Relaxed structures: P-3m1 Sm2O2Se(01-11) on I-42d CuGaS2(101)

3 cells of Sm2O2Se(01-11) on 3 of CuGaS2(101), with [1-101] along [1-3-1]; the film is strained by +3.1% and −0.4% in the plane and −0.5% along its normal. The learned potential PET-MAD placed the film on the substrate, for up to three pairs of terminations. DFT then relaxed up to 6 Å on each side of the interface, with the rest of the substrate held and the rest of the film rigid, and the same atoms of each slab alone.

The interface (30 Cu, 30 Ga, 36 O, 60 S, 18 Se and 36 Sm atoms), relaxed in r2SCAN+rVV10:
210
Lattice="7.9583 5.8653 0 -7.9583 5.8653 0 0 0 53.76" pbc="T T F"
S -6.631 5.031 6.694
S -1.326 5.031 6.694
S 3.98 5.031 6.694
S 1.266 2.735 7.682
S -1.387 8.601 7.682
S 3.919 8.601 7.682
Ga -5.686 6.636 7.82
Ga -0.381 6.636 7.82
Ga 4.925 6.636 7.82
Ga -2.661 4.394 8.374
Ga 2.645 4.394 8.374
Ga -0.008 10.259 8.374
S -3.904 6.236 9.103
S 1.401 6.236 9.103
S 6.707 6.236 9.103
Cu 0.099 2.175 9.563
Cu -2.554 8.04 9.563
Cu 2.752 8.04 9.563
S -1.339 3.873 10.204
S 3.967 3.873 10.204
S 1.314 9.738 10.204
Cu -5.339 5.646 10.785
Cu -0.033 5.646 10.785
Cu 5.272 5.646 10.785
S 1.327 1.569 11.397
S -1.326 7.435 11.397
S 3.98 7.435 11.397
Ga -2.653 3.332 11.986
Ga 2.653 3.332 11.986
Ga 0 9.197 11.986
S -3.982 5.098 12.578
S 1.324 5.098 12.578
S 6.629 5.098 12.578
Ga 0 0.999 13.169
Ga -2.653 6.865 13.169
Ga 2.653 6.865 13.169
S -1.326 2.767 13.763
S -3.979 8.632 13.763
S 1.326 8.632 13.763
Cu -5.306 4.532 14.352
Cu 0 4.532 14.352
Cu 5.306 4.532 14.352
S -6.629 6.298 14.944
S -1.324 6.298 14.944
S 3.982 6.298 14.944
Cu -2.653 2.199 15.535
Cu 2.653 2.199 15.535
Cu 0 8.065 15.535
S -3.979 3.964 16.124
S 1.326 3.964 16.124
S -1.326 9.83 16.124
Ga -2.653 5.732 16.718
Ga 2.653 5.732 16.718
Ga 0 11.597 16.718
S -1.329 1.633 17.31
S -3.982 7.498 17.31
S 1.324 7.498 17.31
Ga 0 3.399 17.901
Ga -2.653 9.264 17.901
Ga 2.653 9.264 17.901
S -6.632 5.166 18.495
S -1.326 5.166 18.495
S 3.979 5.166 18.495
Cu -5.306 6.931 19.084
Cu 0 6.932 19.084
Cu 5.306 6.931 19.084
S 1.329 2.832 19.675
S -1.324 8.698 19.675
S 3.982 8.698 19.675
Cu -2.653 4.599 20.267
Cu 2.653 4.599 20.267
Cu 0 10.464 20.267
S -3.979 6.364 20.856
S 1.326 6.364 20.856
S 6.632 6.364 20.856
Ga 0 2.266 21.45
Ga -2.653 8.131 21.45
Ga 2.653 8.131 21.45
S -1.329 4.032 22.041
S 3.977 4.032 22.041
S 1.324 9.898 22.041
Ga -5.306 5.798 22.633
Ga 0 5.798 22.633
Ga 5.306 5.799 22.633
S 1.326 1.701 23.227
S -1.326 7.566 23.227
S 3.979 7.566 23.227
Cu -2.653 3.466 23.816
Cu 2.653 3.466 23.816
Cu 0 9.331 23.816
S -3.98 5.217 24.412
S 1.371 5.238 24.402
S 6.62 5.231 24.407
Cu -0.012 1.123 24.986
Cu -2.641 6.961 24.986
Cu 2.711 6.985 25.057
S 1.335 8.749 25.545
S -3.935 8.759 25.524
S -1.305 2.914 25.573
Ga -5.296 4.61 26.188
Ga 0.087 4.617 26.194
Ga 5.264 4.69 26.175
S -6.617 6.408 26.716
S -1.234 6.406 26.679
S 4.031 6.484 26.87
Ga 2.73 2.295 27.292
Ga 0.015 8.236 27.332
Ga -2.496 2.359 27.444
S -1.328 10.024 27.939
S -4.022 3.998 28.019
S 1.456 4.092 27.977
Cu -2.873 5.91 27.997
Cu -0.246 0.261 28.244
Cu 2.358 6.142 28.306
S -4.133 7.372 29.041
S 0.987 7.646 29.227
S -1.253 1.935 29.29
Cu -2.403 8.72 29.28
Cu 2.35 9.377 29.57
Cu 0.781 2.725 29.708
O -2.194 8.433 31.21
O -2.291 4.547 31.271
O 5.571 6.386 31.591
Se 2.057 2.584 31.723
Se -5.759 4.575 31.67
Sm -3.271 6.461 31.731
Sm -3.257 2.546 31.778
Sm 4.642 4.47 31.885
Se 2.275 6.381 31.873
Sm -0.208 4.531 32.145
Sm -0.083 8.39 32.065
Sm -0.245 0.597 32.16
O -1.177 2.585 32.909
O -1.164 6.51 32.878
O -1.123 10.286 32.916
O -3.852 6.476 33.992
O 4.127 8.448 34.038
O 4.125 4.443 34.093
Sm -4.87 4.497 34.74
Sm 3.095 6.452 34.734
Sm 3.056 2.519 34.77
Se 0.7 0.575 34.923
Se 0.69 4.497 34.946
Se 0.735 8.403 34.925
Sm -1.722 2.572 35.125
Sm -1.711 6.485 35.102
Sm -1.694 10.353 35.127
O -2.79 4.547 35.826
O 5.191 6.474 35.821
O -2.786 8.407 35.844
O 2.599 2.495 37.058
O -5.359 4.45 37.058
O 2.599 6.405 37.058
Sm 1.567 4.361 37.781
Sm -6.391 6.316 37.781
Sm 1.567 8.271 37.781
Se -0.866 2.53 37.959
Se -0.866 6.441 37.959
Se -0.866 10.351 37.959
Sm -3.302 4.613 38.136
Sm 4.656 6.568 38.136
Sm -3.303 8.523 38.136
O 3.627 4.521 38.861
O -4.331 6.476 38.861
O 3.627 8.431 38.861
O 1.054 4.45 40.095
O -6.904 6.405 40.095
O 1.055 8.361 40.095
Sm 0.023 2.406 40.817
Sm 0.023 6.316 40.817
Sm 0.023 10.226 40.817
Se -2.41 4.485 40.995
Se 5.548 6.441 40.995
Se -2.41 8.396 40.995
Sm 3.111 4.613 41.173
Sm -4.847 6.568 41.173
Sm 3.111 8.523 41.173
O 2.083 2.566 41.897
O -5.876 4.521 41.897
O 2.082 6.476 41.897
O -0.486 2.491 43.048
O -0.486 6.401 43.048
O -0.486 10.311 43.048
Sm -1.493 4.451 43.703
Sm 6.465 6.406 43.703
Sm -1.493 8.361 43.703
Se 4.01 4.48 43.879
Se -3.949 6.435 43.879
Se 4.01 8.39 43.879
Sm 1.612 2.525 44.124
Sm 1.612 6.435 44.124
Sm 1.612 10.345 44.124
O 0.582 0.555 44.763
O 0.582 4.465 44.763
O 0.582 8.376 44.763
O -2.078 4.474 45.852
O 5.88 6.43 45.852
O -2.078 8.385 45.852
Sm -3.039 2.518 46.542
Sm 4.92 4.473 46.542
Sm -3.039 6.428 46.542
Sm -0.013 0.561 46.915
Sm -0.012 4.472 46.915
Sm -0.012 8.382 46.915
Se 2.548 2.522 47.005
Se -5.41 4.477 47.005
Se 2.548 6.432 47.005
O -0.975 2.519 47.418
O -0.975 6.429 47.418
O -0.975 10.339 47.418

The strained slab of P-3m1 Sm2O2Se(01-11) alone (36 O, 18 Se and 36 Sm atoms), relaxed in r2SCAN+rVV10:
90
Lattice="7.9583 5.8653 0 -7.9583 5.8653 0 0 0 30.24" pbc="T T F"
O -2.108 4.495 6.885
O 5.851 6.45 6.885
O -2.108 8.405 6.885
Sm -3.127 2.54 7.436
Se 2.32 2.539 7.37
Se -5.639 4.495 7.37
Sm 4.831 4.495 7.436
Sm -3.127 6.45 7.436
Se 2.32 6.45 7.37
Sm -0.027 0.584 7.817
Sm -0.027 4.495 7.817
Sm -0.027 8.405 7.817
O -1.036 2.54 8.559
O -1.035 6.45 8.558
O -1.036 10.36 8.559
O 4.25 4.499 9.671
O -3.708 6.454 9.671
O 4.25 8.409 9.671
Sm 3.189 2.534 10.364
Sm -4.769 4.489 10.364
Sm 3.189 6.444 10.364
Se 0.817 4.491 10.595
Se -7.141 6.446 10.595
Se 0.817 8.401 10.595
Sm -1.602 2.557 10.781
Sm -1.602 6.467 10.781
Sm -1.602 10.377 10.781
O -2.671 4.519 11.473
O 5.287 6.474 11.473
O -2.671 8.429 11.473
O 2.713 2.491 12.7
O -5.245 4.446 12.7
O 2.713 6.401 12.7
Sm 1.681 4.357 13.423
Sm -6.277 6.312 13.423
Sm 1.681 8.267 13.423
Se -0.752 2.526 13.601
Se -0.752 6.436 13.601
Se -0.752 10.347 13.601
Sm -3.188 4.609 13.778
Sm 4.77 6.564 13.778
Sm -3.188 8.519 13.778
O 3.741 4.517 14.503
O -4.217 6.472 14.503
O 3.741 8.427 14.503
O 1.169 4.446 15.737
O -6.789 6.401 15.737
O 1.169 8.357 15.737
Sm 0.137 2.402 16.459
Sm 0.137 6.312 16.459
Sm 0.137 10.222 16.459
Se -2.296 4.481 16.637
Se 5.662 6.436 16.637
Se -2.296 8.392 16.637
Sm 3.226 4.609 16.815
Sm -4.733 6.564 16.815
Sm 3.226 8.519 16.815
O 2.197 2.562 17.539
O -5.761 4.517 17.539
O 2.197 6.472 17.539
O -0.372 2.487 18.69
O -0.371 6.397 18.69
O -0.371 10.307 18.69
Sm -1.379 4.447 19.345
Sm 6.58 6.402 19.345
Sm -1.379 8.357 19.345
Se 4.124 4.476 19.521
Se -3.834 6.431 19.521
Se 4.124 8.386 19.521
Sm 1.726 2.521 19.766
Sm 1.726 6.431 19.766
Sm 1.726 10.341 19.766
O 0.696 0.551 20.405
O 0.696 4.461 20.405
O 0.696 8.372 20.405
O -1.964 4.47 21.494
O 5.995 6.426 21.494
O -1.964 8.381 21.494
Sm -2.924 2.514 22.184
Sm 5.034 4.469 22.184
Sm -2.924 6.424 22.184
Sm 0.102 0.557 22.557
Se 2.663 2.518 22.647
Se -5.296 4.473 22.647
Sm 0.102 4.468 22.557
Se 2.663 6.428 22.647
Sm 0.102 8.378 22.557
O -0.861 2.515 23.06
O -0.861 6.425 23.06
O -0.861 10.335 23.06

The interface (30 Cu, 30 Ga, 36 O, 60 S, 18 Se and 36 Sm atoms), relaxed in r2SCAN+rVV10:
210
Lattice="7.9583 5.8653 0 -7.9583 5.8653 0 0 0 53.76" pbc="T T F"
S -1.647 1.563 6.667
S -4.299 7.428 6.667
S 1.006 7.428 6.667
Cu -0.073 0.267 7.221
Cu -2.726 6.132 7.221
Cu 2.58 6.132 7.221
Cu -0.305 2.854 7.873
Cu -2.958 8.719 7.873
Cu 2.348 8.719 7.873
S -6.537 4.95 8.173
S -1.231 4.95 8.173
S 4.074 4.95 8.173
Ga -5.22 6.821 8.624
Ga 0.085 6.821 8.624
Ga 5.391 6.821 8.624
S 1.361 2.685 9.33
S -1.292 8.55 9.33
S 4.013 8.55 9.33
Ga -2.66 4.486 9.919
Ga 2.645 4.486 9.919
Ga -0.008 10.351 9.919
S -3.987 6.245 10.504
S 1.318 6.245 10.504
S 6.624 6.245 10.504
Cu 0.001 2.138 11.081
Cu -2.652 8.004 11.081
Cu 2.654 8.004 11.081
S -1.324 3.899 11.68
S 3.982 3.899 11.68
S 1.329 9.764 11.68
Cu -5.306 5.665 12.272
Cu 0 5.665 12.272
Cu 5.306 5.665 12.272
S 1.326 1.565 12.861
S -1.326 7.43 12.861
S 3.979 7.43 12.861
Ga -2.653 3.332 13.455
Ga 2.653 3.332 13.455
Ga 0 9.197 13.455
S -3.982 5.098 14.046
S 1.324 5.098 14.046
S 6.629 5.098 14.046
Ga 0 0.999 14.637
Ga -2.653 6.865 14.637
Ga 2.653 6.865 14.637
S -1.326 2.767 15.231
S -3.979 8.632 15.231
S 1.326 8.632 15.231
Cu -5.306 4.532 15.82
Cu 0 4.532 15.82
Cu 5.306 4.532 15.82
S -6.629 6.298 16.412
S -1.324 6.298 16.412
S 3.982 6.298 16.412
Cu -2.653 2.199 17.003
Cu 2.653 2.199 17.003
Cu 0 8.065 17.003
S -3.979 3.964 17.593
S 1.326 3.964 17.593
S -1.326 9.83 17.593
Ga -2.653 5.732 18.186
Ga 2.653 5.732 18.186
Ga 0 11.597 18.186
S -1.329 1.633 18.778
S -3.982 7.498 18.778
S 1.324 7.498 18.778
Ga 0 3.399 19.369
Ga -2.653 9.264 19.369
Ga 2.653 9.264 19.369
S -6.632 5.166 19.963
S -1.326 5.166 19.963
S 3.979 5.166 19.963
Cu -5.306 6.931 20.552
Cu 0 6.932 20.552
Cu 5.306 6.931 20.552
S 1.329 2.832 21.144
S -1.324 8.698 21.144
S 3.982 8.698 21.144
Cu -2.653 4.599 21.735
Cu 2.653 4.599 21.735
Cu 0 10.464 21.735
S -3.979 6.364 22.325
S 1.326 6.364 22.325
S 6.632 6.364 22.325
Ga 0 2.266 22.918
Ga -2.653 8.131 22.918
Ga 2.653 8.131 22.918
S -1.329 4.032 23.51
S 3.977 4.032 23.51
S 1.324 9.898 23.51
Ga -5.293 5.784 24.099
Ga -0.007 5.808 24.101
Ga 5.329 5.785 24.084
S 1.349 1.672 24.706
S 3.966 7.532 24.683
S -1.335 7.567 24.703
Cu -2.647 3.414 25.324
Cu 2.612 3.492 25.29
Cu 0.039 9.299 25.31
S 6.709 5.263 25.812
S -4.017 5.179 25.89
S 1.276 5.253 25.895
Cu -2.679 6.939 26.431
Cu 2.634 7.011 26.493
Cu 0.278 0.984 26.66
S -1.108 2.793 26.897
S -3.978 8.724 27.017
S 1.327 8.77 27.127
Ga 5.289 4.663 27.471
Ga -0.124 4.738 27.666
Ga -3.058 2.318 27.839
Ga -5.298 4.704 27.77
S 3.912 6.263 28.235
S -1.498 6.422 28.299
S -6.459 6.488 28.598
Ga -0.171 8.21 28.783
Ga 2.789 2.541 28.933
S -1.238 10.162 29.129
S -3.789 3.839 29.212
S 1.225 4.118 29.348
O 0.096 7.902 30.563
O -1.064 1.057 31.253
Se 3.67 2.808 31.253
O -1.014 4.888 31.404
Sm 5.883 5.067 31.685
Sm -1.769 6.836 31.667
Sm -2.061 2.987 31.77
Se 3.564 6.801 31.84
Sm 1.057 0.95 31.965
Se -4.455 5.027 31.958
Sm 1.121 4.91 32.073
Sm 1.434 8.762 32.115
O 0.054 10.611 32.666
O 0.208 2.908 32.827
O 0.194 6.895 32.937
O -2.495 2.928 34.026
O 5.434 4.833 33.966
O -2.47 6.9 33.967
Sm -3.526 4.925 34.707
Sm 4.413 6.84 34.719
Sm -3.529 8.786 34.738
Se -5.945 6.849 34.839
Se 2.063 4.852 34.879
Se 2.044 8.807 34.947
Sm -0.387 10.71 35.015
Sm -0.365 2.903 35.059
Sm -0.375 6.833 35.1
O -1.427 4.868 35.79
O 6.522 6.776 35.765
O -1.453 8.794 35.807
O 3.936 2.968 37.02
O -4.022 4.923 37.02
O 3.936 6.879 37.02
Sm 2.905 5.013 37.742
Sm -5.054 6.968 37.742
Sm 2.905 8.923 37.742
Se 0.472 2.933 37.92
Se 0.472 6.843 37.92
Se 0.472 10.754 37.92
Sm -1.965 4.761 38.098
Sm 5.993 6.716 38.098
Sm -1.965 8.671 38.098
O -2.994 2.897 38.822
O 4.964 4.853 38.822
O -2.994 6.808 38.822
O 2.392 4.923 40.056
O -5.566 6.879 40.056
O 2.392 8.834 40.056
Sm 1.36 3.057 40.779
Sm -6.598 5.013 40.779
Sm 1.36 6.968 40.779
Se -1.073 0.978 40.957
Se -1.073 4.888 40.957
Se -1.073 8.799 40.957
Sm -3.51 2.806 41.135
Sm 4.449 4.761 41.135
Sm -3.51 6.716 41.135
O 3.42 2.897 41.859
O -4.538 4.853 41.859
O 3.42 6.808 41.859
O 0.852 2.973 43.01
O 0.852 6.883 43.01
O 0.852 10.793 43.01
Sm -0.156 1.013 43.665
Sm -0.156 4.923 43.665
Sm -0.156 8.833 43.665
Se -2.611 2.938 43.84
Se 5.347 4.894 43.84
Se -2.611 6.849 43.84
Sm 2.949 2.939 44.085
Sm -5.009 4.894 44.085
Sm 2.949 6.849 44.085
O 1.919 4.908 44.725
O -6.039 6.864 44.725
O 1.919 8.819 44.725
O -0.741 0.989 45.813
O -0.741 4.899 45.813
O -0.741 8.81 45.813
Sm -1.701 2.945 46.504
Sm 6.257 4.901 46.504
Sm -1.701 6.856 46.504
Sm 1.325 0.992 46.877
Sm 1.325 4.902 46.877
Sm 1.325 8.812 46.877
Se 3.886 2.942 46.967
Se -4.072 4.897 46.967
Se 3.886 6.852 46.967
O 0.362 2.945 47.38
O 0.362 6.855 47.38
O 0.362 10.765 47.38
